Relaxed structures: Cmc21 Mg2PN3(100) on P3221 SiO2(10-10)

1 cell of Mg2PN3(100) on 1 of SiO2(10-10), with [001] along [1-210]; the film is strained by +4.0% and −4.5% in the plane and +0.5% along its normal. The learned potential PET-MAD placed the film on the substrate, for up to three pairs of terminations. DFT then relaxed up to 6 Å on each side of the interface, with the rest of the substrate held and the rest of the film rigid, and the same atoms of each slab alone.

The interface (16 Mg, 24 N, 30 O, 8 P and 15 Si atoms), relaxed in r2SCAN+rVV10:
93
Lattice="4.874 0 0 0 5.3827 0 0 0 53.76" pbc="T T F"
O 4.473 4.505 7.004
Si 4.843 3.753 8.255
O 4.135 2.419 8.797
O 1.075 4.196 9.351
O 2.128 1.178 9.941
Si 3.595 1.794 10.187
Si 1.16 5.38 10.463
O 4.555 0.599 10.693
O 3.562 2.972 11.289
O 1.696 4.76 11.846
Si 2.619 3.579 12.449
O 1.676 2.396 13.014
O 3.544 4.193 13.614
O 4.529 1.19 14.182
Si 1.132 1.794 14.408
Si 3.569 0 14.708
O 2.092 0.604 14.934
O 1.107 2.984 15.503
O 4.112 4.779 16.101
Si 0.173 3.588 16.669
O 4.112 2.398 17.237
O 1.107 4.193 17.835
O 2.092 1.19 18.404
Si 3.569 1.794 18.629
Si 1.132 0 18.929
O 4.529 0.604 19.155
O 3.544 2.984 19.724
O 1.675 4.779 20.322
Si 2.61 3.588 20.89
O 1.675 2.398 21.458
O 3.544 4.193 22.056
O 4.529 1.19 22.625
Si 1.132 1.794 22.85
Si 3.564 5.381 23.146
O 2.088 0.602 23.378
O 1.126 2.985 23.967
O 4.069 4.702 24.515
Si 0.052 3.464 25.083
O 4.061 2.133 25.432
O 0.693 4.027 26.471
Si 3.694 1.58 26.927
O 2.845 0.166 27.007
O 0.34 1.068 27.478
Si 1.331 5.122 27.483
O 2.805 2.698 27.602
Mg 3.584 4.144 28.928
Mg 1.258 2.407 28.954
N 1.48 4.499 29.064
N 4.273 2.514 29.709
N 1.973 1.249 30.558
P 1.154 5.177 30.576
N 4.359 5.376 30.553
P 3.687 1.53 30.752
N 1.563 4.297 31.855
N 3.933 2.082 32.234
Mg 1.189 2.286 32.242
Mg 3.675 4.12 32.161
Mg 1.192 4.922 33.889
Mg 3.589 1.371 34.019
N 1.529 1.51 34.151
N 3.963 4.795 34.15
P 1.16 2.269 35.521
N 4.34 2.526 35.521
N 1.902 3.781 35.523
P 3.597 4.037 35.522
N 1.527 1.508 36.891
N 3.966 4.798 36.891
Mg 3.623 1.398 37.121
Mg 1.186 4.908 37.124
Mg 1.187 2.216 38.793
Mg 3.624 4.09 38.796
N 3.963 2.104 39.026
N 1.529 4.202 39.027
N 1.902 1.09 40.398
P 3.597 1.346 40.397
P 1.16 4.96 40.397
N 4.34 5.217 40.396
N 3.966 2.106 41.767
N 1.527 4.199 41.766
Mg 1.186 2.217 41.999
Mg 3.623 4.09 41.997
Mg 3.622 1.399 43.665
Mg 1.185 4.907 43.663
N 1.527 1.518 43.902
N 3.963 4.788 43.9
P 1.159 2.257 45.296
N 4.335 2.532 45.272
N 1.897 3.776 45.273
P 3.596 4.052 45.296
N 1.515 1.518 46.678
N 3.952 4.79 46.678
Mg 3.566 1.374 46.777
Mg 1.128 4.938 46.778

The strained slab of Cmc21 Mg2PN3(100) alone (16 Mg, 24 N and 8 P atoms), relaxed in r2SCAN+rVV10:
48
Lattice="4.874 0 0 0 5.3827 0 0 0 30.72" pbc="T T F"
Mg 1.104 2.218 6.541
Mg 3.541 4.031 6.541
N 3.929 2.064 6.633
N 1.492 4.185 6.633
N 1.87 1.061 8.043
P 3.57 1.324 8.018
P 1.133 4.925 8.018
N 4.307 5.188 8.043
N 3.94 2.062 9.411
N 1.503 4.187 9.411
Mg 1.159 2.192 9.652
Mg 3.595 4.058 9.652
Mg 3.594 1.366 11.319
Mg 1.157 4.884 11.32
N 1.507 1.482 11.552
N 3.941 4.767 11.55
P 1.138 2.241 12.921
N 4.318 2.498 12.921
N 1.88 3.753 12.923
P 3.575 4.009 12.922
N 1.505 1.48 14.291
N 3.944 4.77 14.291
Mg 3.601 1.37 14.521
Mg 1.164 4.88 14.524
Mg 1.165 2.188 16.193
Mg 3.602 4.063 16.196
N 3.941 2.076 16.426
N 1.507 4.174 16.427
N 1.88 1.062 17.799
P 3.575 1.318 17.797
P 1.138 4.933 17.797
N 4.318 5.189 17.797
N 3.944 2.078 19.167
N 1.505 4.171 19.166
Mg 1.164 2.189 19.399
Mg 3.601 4.062 19.397
Mg 3.6 1.372 21.065
Mg 1.163 4.879 21.063
N 1.505 1.491 21.302
N 3.941 4.76 21.3
P 1.137 2.229 22.696
N 4.313 2.504 22.672
N 1.875 3.749 22.674
P 3.574 4.024 22.696
N 1.493 1.49 24.078
N 3.93 4.762 24.078
Mg 3.544 1.346 24.177
Mg 1.106 4.91 24.178
